Relaxed surfaces of Hg4CdS5 (P3m1)

Miller indices refer to the conventional cell with roughly a = 4.2 Å, c = 34.5 Å. A slab's termination, or an adsorbate's site, needn't be the most stable one. Unless it was free, the lattice is the bulk crystal's, which may come from another functional.

A (11-20) slab (8 Cd, 32 Hg and 40 S atoms), relaxed in RPBE with the first 40 atoms held:
80
Lattice="7.4313 0 0 0 34.988 0 0 0 20.8157" pbc="T T F"
S 2.597 0.843 5.857
S 7.305 4.269 5.893
S 2.595 7.792 5.86
S 7.312 11.228 5.897
S 2.597 14.765 5.875
S 7.305 18.282 5.871
S 2.601 21.796 5.871
S 7.306 25.307 5.869
S 2.598 28.823 5.871
S 7.3 32.329 5.867
Cd 2.074 3.206 6.438
Hg 0.466 6.626 6.374
Cd 2.074 10.156 6.441
Hg 0.464 13.587 6.396
Hg 2.014 17.128 6.408
Hg 0.458 20.644 6.403
Hg 2.02 24.159 6.405
Hg 0.455 27.669 6.404
Hg 2.019 31.186 6.406
Hg 0.457 34.689 6.384
Hg 3.716 -0.003 8.085
S 6.193 0.867 8.085
Cd 6.193 3.486 8.085
S 3.716 4.304 8.085
Hg 3.716 6.941 8.085
S 6.193 7.817 8.085
Cd 6.193 10.435 8.085
S 3.716 11.255 8.085
Hg 3.716 13.894 8.085
S 6.193 14.772 8.085
Hg 6.193 17.414 8.085
S 3.716 18.287 8.085
Hg 3.716 20.929 8.085
S 6.193 21.802 8.085
Hg 6.193 24.445 8.085
S 3.716 25.317 8.085
Hg 3.716 27.96 8.085
S 6.193 28.831 8.085
Hg 6.193 31.475 8.085
S 3.716 32.344 8.085
Hg 0.286 20.877 9.976
Hg 2.167 24.345 9.97
Hg 0.318 27.853 9.965
Hg 2.166 31.37 9.974
Hg 2.29 17.753 10.142
Hg 0.285 34.871 10.086
Cd 2.405 3.385 10.202
Hg 0.091 6.965 10.231
Cd 2.359 10.181 10.233
S 7.41 11.318 10.213
S 2.429 14.874 10.183
S 2.638 0.831 10.308
S 7.361 4.274 10.283
S 2.569 7.666 10.312
S 7.288 18.313 10.338
S 2.613 21.795 10.313
S 7.295 25.311 10.313
S 2.614 28.823 10.316
S 7.292 32.317 10.301
Hg 7.03 14.172 10.378
Hg 3.212 13.143 11.621
Cd 5.747 2.96 11.848
Cd 5.804 10.18 11.783
Hg 4.605 6.301 12.298
S 6.609 0.742 12.534
S 3.599 4.135 12.456
S 6.417 7.859 12.51
S 3.526 10.981 12.526
Hg 4.828 34.17 12.466
Hg 4.973 19.833 12.631
Hg 4.999 23.396 12.621
Hg 4.858 26.968 12.598
Hg 4.976 30.559 12.577
S 3.356 32.292 12.617
Hg 5.083 16.24 12.685
S 3.453 18.004 12.689
S 6.552 21.595 12.703
S 3.369 25.111 12.674
S 6.468 28.702 12.678
S 6.496 14.379 12.772

A (11-20) slab (10 Cd, 40 Hg and 50 S atoms), relaxed in r2SCAN+rVV10:
100
Lattice="7.2146 0 0 0 33.9456 0 0 0 22.7107" pbc="T T F"
S 2.831 0.893 7.095
S 7.011 4.153 7.141
S 2.758 7.658 7.098
S 6.972 10.888 7.137
S 2.652 14.507 7.133
S 6.702 17.929 7.147
S 2.74 21.277 7.148
S 6.785 24.699 7.143
S 2.754 28.113 7.14
S 6.788 31.529 7.135
Hg 0.932 12.901 7.342
Hg 1.206 16.342 7.347
Hg 1.325 29.972 7.345
Hg 0.903 6.218 7.395
Hg 0.971 19.741 7.374
Hg 1.312 23.133 7.367
Hg 1.009 26.548 7.363
Hg 0.976 33.419 7.373
Cd 1.9 3.025 7.776
Cd 1.862 9.781 7.837
S 6.289 0.909 9.145
S 6.143 14.495 9.13
S 3.306 17.901 9.133
S 6.179 21.319 9.13
S 3.327 24.716 9.124
S 6.213 28.086 9.123
S 3.372 31.466 9.122
S 6.259 7.692 9.152
Cd 5.911 3.404 9.348
S 3.539 4.3 9.262
Hg 3.883 6.875 9.342
S 3.484 11.138 9.252
Hg 3.959 0.001 9.363
Cd 5.842 10.192 9.359
Hg 3.784 13.78 9.497
Hg 5.609 16.995 9.525
Hg 3.897 20.378 9.505
Hg 5.622 23.812 9.498
Hg 3.907 27.208 9.496
Hg 5.682 30.583 9.477
Hg 0.033 0.168 11.355
S 2.561 0.901 11.355
Cd 2.397 3.438 11.355
S 7.197 4.306 11.355
Hg 0.003 6.9 11.355
S 2.518 7.728 11.355
Cd 2.348 10.281 11.355
S 7.13 11.106 11.355
Hg 7.061 13.715 11.355
S 2.329 14.585 11.355
Hg 2.292 17.304 11.355
S 7.022 18.001 11.355
Hg 7.189 20.721 11.355
S 2.474 21.372 11.355
Hg 2.357 24.072 11.355
S 7.063 24.752 11.355
Hg 7.184 27.44 11.355
S 2.472 28.142 11.355
Hg 2.44 30.827 11.355
S 7.121 31.49 11.355
Hg 3.784 13.78 13.214
Hg 5.609 16.995 13.186
Hg 3.897 20.378 13.206
Hg 5.622 23.812 13.212
Hg 3.907 27.208 13.214
Hg 5.682 30.583 13.234
Hg 3.959 0.001 13.347
Cd 5.911 3.404 13.362
S 3.539 4.3 13.449
Hg 3.883 6.875 13.368
Cd 5.842 10.192 13.352
S 3.484 11.138 13.459
S 6.289 0.909 13.566
S 6.259 7.692 13.559
S 6.143 14.495 13.581
S 3.306 17.901 13.578
S 6.179 21.319 13.58
S 3.327 24.716 13.587
S 6.213 28.086 13.587
S 3.372 31.466 13.588
Cd 1.9 3.025 14.934
Cd 1.862 9.781 14.874
Hg 0.903 6.218 15.316
Hg 0.971 19.741 15.337
Hg 1.312 23.133 15.344
Hg 1.009 26.548 15.348
Hg 0.976 33.419 15.338
Hg 0.932 12.901 15.369
Hg 1.206 16.342 15.363
Hg 1.325 29.972 15.365
S 2.831 0.893 15.616
S 7.011 4.153 15.57
S 2.758 7.658 15.613
S 6.972 10.888 15.574
S 2.652 14.507 15.578
S 6.702 17.929 15.564
S 2.74 21.277 15.562
S 6.785 24.699 15.568
S 2.754 28.113 15.57
S 6.788 31.529 15.575

A (10-10) slab (6 Cd, 24 Hg and 30 S atoms), relaxed in r2SCAN+rVV10 with the first 20 atoms held:
60
Lattice="4.1653 0 0 0 33.9456 0 0 0 22.797" pbc="T T F"
S 2.083 4.175 10.797
Hg 2.083 6.733 10.797
S 2.083 10.93 10.797
Hg 2.083 13.491 10.797
S 2.083 17.749 10.797
Hg 2.083 20.309 10.797
S 2.083 24.561 10.797
Hg 2.083 27.121 10.797
S 2.083 31.372 10.797
Hg 2.083 33.929 10.797
S 0 0.832 12
Cd 0 3.377 12
S 0 7.587 12
Cd 0 10.131 12
S 0 14.343 12
Hg 0 16.903 12
S 0 21.155 12
Hg 0 23.715 12
S 0 27.967 12
Hg 0 30.527 12
S 0 17.59 7.021
S 0 24.389 7.02
S 0 31.173 7.015
S 0 3.987 7.069
S 0 10.772 7.072
Hg 0 6.279 7.784
Hg 0 13.065 7.803
Hg 0 19.887 7.778
Hg 0 26.687 7.773
Hg 0 33.47 7.753
Cd 2.083 3.389 8.348
Cd 2.083 10.16 8.339
Hg 2.083 17.005 8.32
Hg 2.083 23.817 8.326
Hg 2.083 30.613 8.335
S 2.083 0.804 8.357
S 2.083 7.576 8.369
S 2.083 14.363 8.386
S 2.083 21.168 8.378
S 2.083 27.967 8.372
S 0 4.193 14.405
S 0 10.931 14.415
S 0 17.758 14.426
S 0 24.581 14.42
S 0 31.404 14.411
Hg 0 0.117 14.501
Hg 0 6.866 14.489
Hg 0 13.605 14.466
Hg 0 20.415 14.472
Hg 0 27.236 14.479
Cd 2.083 2.989 15.043
Cd 2.083 9.721 15.044
Hg 2.083 16.475 15.022
Hg 2.083 23.296 15.016
Hg 2.083 30.124 15.013
S 2.083 0.678 15.791
S 2.083 7.41 15.792
S 2.083 14.171 15.775
S 2.083 20.996 15.772
S 2.083 27.823 15.773

A (11-21) slab (10 Cd, 40 Hg and 50 S atoms), relaxed in r2SCAN+rVV10 with the first 38 atoms held:
100
Lattice="7.2146 0 0 3.6073 34.0094 0 0 0 24.6171" pbc="T T F"
S 2.405 7.317 10.36
Cd 2.405 9.857 10.516
S 7.215 10.655 10.565
Hg 7.215 13.211 10.721
S 2.405 14.061 10.774
Hg 2.405 16.616 10.93
S 7.215 17.461 10.982
Hg 7.215 20.015 11.139
S 2.405 20.86 11.191
Hg 9.619 23.415 11.348
S 7.215 24.26 11.399
Hg 7.215 26.815 11.556
S 9.619 27.659 11.608
Hg 9.619 30.215 11.765
S 7.215 31.058 11.816
S 6.012 0.448 12.025
Hg 7.215 33.61 11.973
Cd 6.012 2.988 12.181
S 3.607 3.784 12.23
Hg 3.607 6.338 12.386
S 6.012 7.19 12.439
Cd 6.012 9.729 12.594
S 3.607 10.527 12.643
Hg 3.607 13.083 12.8
S 6.012 13.934 12.852
Hg 6.012 16.489 13.009
S 3.607 17.333 13.061
Hg 3.607 19.888 13.218
S 6.012 20.733 13.27
Hg 6.012 23.288 13.426
S 3.607 24.132 13.478
Hg 3.607 26.688 13.635
S 6.012 27.532 13.687
Hg 6.012 30.087 13.843
S 3.607 30.93 13.895
S 2.405 0.32 14.104
Hg 3.607 33.483 14.052
Cd 2.405 2.86 14.26
S 7.22 24.164 7.018
S 9.465 27.564 7.305
Hg 8.329 29.587 7.604
S 6.765 31.356 7.576
S 6.365 0.713 7.749
Hg 8.166 33.236 7.893
S 3.392 3.945 8.017
S 6.108 7.385 8.146
Hg 9.311 24.218 8.071
Hg 6.807 26.259 8.057
S 3.459 10.74 8.402
Cd 5.528 2.892 8.539
S 6.158 14.161 8.599
Hg 4.038 6.199 8.688
S 3.45 17.549 8.794
Cd 5.595 9.656 8.931
S 6.192 20.725 8.856
Hg 4.066 12.999 9.119
Hg 5.553 16.417 9.335
Hg 3.562 27.482 9.374
Hg 6.024 23.038 9.481
S 3.905 24.553 9.508
S 6.048 27.964 9.513
Hg 4.018 19.813 9.571
S 10.478 31.164 9.553
S 2.575 0.465 9.826
Hg 5.634 30.904 9.961
Hg 3.769 33.767 9.972
Cd 2.349 2.99 10.131
S 7.182 3.899 10.142
Hg 7.205 6.508 10.255
S 7.211 3.705 14.292
Hg 7.318 6.343 14.49
S 2.545 6.995 14.602
Cd 2.4 9.543 14.694
S 7.217 10.398 14.702
Hg 7.261 12.986 14.939
S 2.405 13.918 14.898
Hg 9.226 22.844 15.006
S 7.134 17.378 15.146
Hg 2.318 16.597 15.167
Hg 7.77 26.269 15.225
S 2.41 20.466 15.388
Hg 9.091 29.739 15.426
S 7.105 23.982 15.619
Hg 7.688 33.155 15.63
Cd 5.661 2.459 15.797
Hg 7.214 20.162 15.766
S 9.808 27.447 15.843
S 7.016 30.825 16.062
Hg 4.267 5.666 16.193
Cd 5.577 9.274 16.227
S 6.204 0.119 16.311
Hg 3.939 12.595 16.373
S 3.481 3.405 16.477
Hg 5.768 15.853 16.532
S 6.23 6.951 16.721
S 3.437 10.241 16.886
S 6.107 13.512 17.138
Hg 4.415 18.987 17.278
S 5.579 20.986 17.301
S 3.539 16.803 17.372

A (11-22) slab (10 Cd, 40 Hg and 50 S atoms), relaxed in r2SCAN+rVV10 with the first 36 atoms held:
100
Lattice="7.2146 0 0 0 34.2002 0 0 0 24.4109" pbc="T T F"
Cd 2.405 9.548 10.5
Hg 3.607 26.666 10.502
S 0 10.342 10.597
S 6.012 27.505 10.605
Hg 0 12.883 10.909
Hg 6.012 30.046 10.917
S 2.405 13.729 11.013
S 3.607 30.884 11.019
Hg 2.405 16.27 11.324
Hg 3.607 33.423 11.331
S 6.012 0.065 11.434
S 0 17.11 11.427
Cd 6.012 2.591 11.744
Hg 0 19.65 11.739
S 3.607 3.383 11.841
S 2.405 20.49 11.842
Hg 3.607 5.922 12.153
Hg 2.405 23.031 12.154
S 6.012 6.769 12.257
S 0 23.871 12.257
Cd 6.012 9.294 12.567
Hg 0 26.412 12.569
S 3.607 10.088 12.664
S 2.405 27.252 12.672
Hg 3.607 12.63 12.976
Hg 2.405 29.793 12.984
S 6.012 13.475 13.08
S 0 30.631 13.087
Hg 6.012 16.016 13.392
Hg 0 33.169 13.398
S 3.607 16.856 13.495
S 2.405 34.011 13.501
Cd 2.405 2.337 13.811
Hg 3.607 19.396 13.806
S 0 3.129 13.908
S 6.012 20.237 13.909
S 6.093 0.471 7.114
S 0.004 17.304 7.075
S 3.556 3.748 7.628
S 2.162 20.753 7.582
S 6.175 7.275 7.936
Hg 3.97 0.205 8.034
Cd 5.816 2.787 8.043
Hg 1.084 22.798 8.034
Hg 2.099 17.273 8.118
S 6.676 24.513 8.092
Hg 6.859 19.37 8.218
Hg 4.136 6.008 8.383
S 3.45 10.558 8.433
S 2.583 27.868 8.464
S 6.952 30.928 8.647
S 6.193 13.735 8.68
Hg 0.656 26.501 8.69
Cd 5.602 9.489 8.877
Hg 4.017 12.788 9.334
Hg 6.94 33.268 9.291
Hg 6.025 16.032 9.411
Hg 1.899 30.088 9.389
S 2.126 0.31 9.463
S 3.908 17.527 9.566
Hg 3.56 20.503 9.58
Cd 2.359 2.918 9.695
S 7.207 3.748 9.818
S 6.029 20.94 9.79
S 3.235 24.102 9.974
Hg 0.025 6.415 10.063
S 2.498 6.999 10.117
Hg 5.597 23.847 10.446
S 3.592 23.79 14.246
Hg 0.086 5.703 14.274
S 2.477 6.561 14.33
Hg 5.909 22.762 14.303
Cd 2.303 9.141 14.654
S 7.143 9.977 14.727
Hg 3.692 26.498 14.753
S 6.097 27.211 14.752
Hg 1.992 15.498 14.942
Hg 3.982 32.642 14.959
S 2.416 13.097 15.165
S 3.602 30.232 15.191
Cd 5.575 1.869 15.345
Hg 0.56 18.915 15.374
Hg 0.001 12.708 15.492
S 7.099 16.599 15.618
Hg 2.025 22.435 15.642
Hg 6.008 29.981 15.582
S 6.102 33.708 15.631
Hg 4.106 5.155 15.789
S 2.589 20.059 16.041
Hg 0.188 25.586 16.041
S 3.43 2.833 16.052
Cd 5.649 8.524 16.071
S 6.2 6.173 16.507
S 7.074 23.214 16.514
S 3.464 9.375 16.898
Hg 4.378 11.552 16.938
S 2.452 26.431 16.941
Hg 1.592 28.626 16.998
S 5.629 13.49 17.109
S 0.466 30.639 17.145
